Relaxed surfaces of InAsTe3 (P21/m)

Miller indices refer to the conventional cell with roughly a = 7.1 Å, b = 4.2 Å, c = 10.3 Å, beta = 90.1°. A slab's termination, or an adsorbate's site, needn't be the most stable one. Unless it was free, the lattice is the bulk crystal's, which may come from another functional.

A (010) slab (4 As, 4 In and 12 Te atoms), relaxed in r2SCAN+rVV10 with the first 10 atoms held:
20
Lattice="7.0603 0 0 -0.1125 10.2367 0 0 0 20.5847" pbc="T T F"
Te 3.033 1.604 9.252
In 0.571 3.321 9.252
Te 5.208 5.096 9.252
As 2.778 7.186 9.252
Te 0.499 8.624 9.252
Te 6.448 1.613 11.333
As 4.169 3.051 11.333
Te 1.74 5.14 11.333
In 6.377 6.915 11.333
Te 3.915 8.633 11.333
Te 6.438 1.802 7.098
Te 1.593 5.322 7.198
Te 4.004 8.515 7.247
In 6.324 6.915 7.39
As 4.286 3.12 7.505
As 2.662 7.116 13.08
In 0.624 3.322 13.195
Te 2.944 1.722 13.338
Te 5.355 4.915 13.387
Te 0.51 8.434 13.487

A (010) slab with H added as an adsorbate (4 As, 1 H, 4 In and 12 Te atoms), relaxed in r2SCAN+rVV10 with the first 10 atoms held:
21
Lattice="7.0603 0 0 -0.1125 10.2367 0 0 0 20.5847" pbc="T T F"
Te 6.438 1.802 5.848
Te 1.593 5.322 5.948
Te 4.004 8.515 5.997
In 6.324 6.915 6.14
As 4.286 3.12 6.255
Te 3.033 1.604 8.002
In 0.571 3.321 8.002
Te 5.208 5.096 8.002
As 2.778 7.186 8.002
Te 0.499 8.624 8.002
Te 6.264 1.464 10.078
Te 1.757 5.153 10.075
Te 4.099 8.593 10.203
As 4.155 3.088 10.442
In 6.548 6.975 10.532
In 0.626 3.22 11.777
Te 2.922 1.715 12.344
Te 5.425 4.841 12.349
Te 0.656 8.875 12.301
As 2.929 7.645 12.389
H 3.556 8.77 13.218

A (010) slab with H added as an adsorbate (4 As, 1 H, 4 In and 12 Te atoms, net moment 0.7 μB), relaxed in r2SCAN+rVV10 with the first 10 atoms held:
21
Lattice="7.0603 0 0 -0.1125 10.2367 0 0 0 20.5847" pbc="T T F"
Te 6.438 1.802 5.848
Te 1.593 5.322 5.948
Te 4.004 8.515 5.997
In 6.324 6.915 6.14
As 4.286 3.12 6.255
Te 3.033 1.604 8.002
In 0.571 3.321 8.002
Te 5.208 5.096 8.002
As 2.778 7.186 8.002
Te 0.499 8.624 8.002
Te 6.431 1.433 10.116
In 6.367 7.048 10.13
As 4.139 2.785 10.239
Te 3.835 8.565 10.245
Te 1.683 5.067 10.272
In 0.752 2.988 12.049
As 2.659 6.966 11.987
Te 3.134 1.521 12.266
Te 0.45 8.184 12.457
Te 6.054 3.977 13.886
H 0.125 5.13 14.305

A (010) slab (4 As, 4 In and 12 Te atoms), relaxed in r2SCAN+rVV10 with the first 10 atoms held:
20
Lattice="7.0603 0 0 -0.1125 10.2367 0 0 0 20.5847" pbc="T T F"
Te 6.438 1.802 5.848
Te 1.593 5.322 5.948
Te 4.004 8.515 5.997
In 6.324 6.915 6.14
As 4.286 3.12 6.255
Te 3.033 1.604 8.002
In 0.571 3.321 8.002
Te 5.208 5.096 8.002
As 2.778 7.186 8.002
Te 0.499 8.624 8.002
Te 6.368 1.529 10.12
Te 1.913 5.283 10.203
Te 3.895 8.676 10.183
In 6.346 7.086 10.337
As 4.235 3.137 10.531
In 0.724 3.262 11.836
As 2.697 7.167 11.983
Te 5.491 4.919 12.262
Te 0.546 8.511 12.437
Te 3.015 1.801 12.466

A (010) slab (4 As, 4 In and 12 Te atoms), relaxed in HSE06+D4 with the first 10 atoms held:
20
Lattice="7.0603 0 0 -0.1125 10.2367 0 0 0 20.5847" pbc="T T F"
Te 6.438 1.802 5.848
Te 1.593 5.322 5.948
Te 4.004 8.515 5.997
In 6.324 6.915 6.14
As 4.286 3.12 6.255
Te 3.033 1.604 8.002
In 0.571 3.321 8.002
Te 5.208 5.096 8.002
As 2.778 7.186 8.002
Te 0.499 8.624 8.002
Te 6.346 1.547 10.069
Te 3.906 8.664 10.144
Te 1.912 5.304 10.159
In 6.358 7.113 10.306
As 4.222 3.149 10.403
In 0.706 3.282 11.762
As 2.722 7.147 11.919
Te 5.477 4.928 12.142
Te 3.003 1.831 12.33
Te 0.591 8.526 12.356

A (010) slab with H added as an adsorbate (4 As, 1 H, 4 In and 12 Te atoms, net moment 1 μB), relaxed in HSE06+D4 with the first 10 atoms held:
21
Lattice="7.0603 0 0 -0.1125 10.2367 0 0 0 20.5847" pbc="T T F"
Te 6.438 1.802 5.848
Te 1.593 5.322 5.948
Te 4.004 8.515 5.997
In 6.324 6.915 6.14
As 4.286 3.12 6.255
Te 3.033 1.604 8.002
In 0.571 3.321 8.002
Te 5.208 5.096 8.002
As 2.778 7.186 8.002
Te 0.499 8.624 8.002
Te 6.246 1.47 10.017
Te 1.769 5.155 10.023
Te 4.11 8.579 10.114
As 4.157 3.094 10.362
In 6.547 6.939 10.47
In 0.625 3.221 11.695
Te 2.911 1.713 12.23
Te 5.421 4.822 12.25
Te 0.655 8.846 12.19
As 2.93 7.645 12.275
H 3.546 8.776 13.107
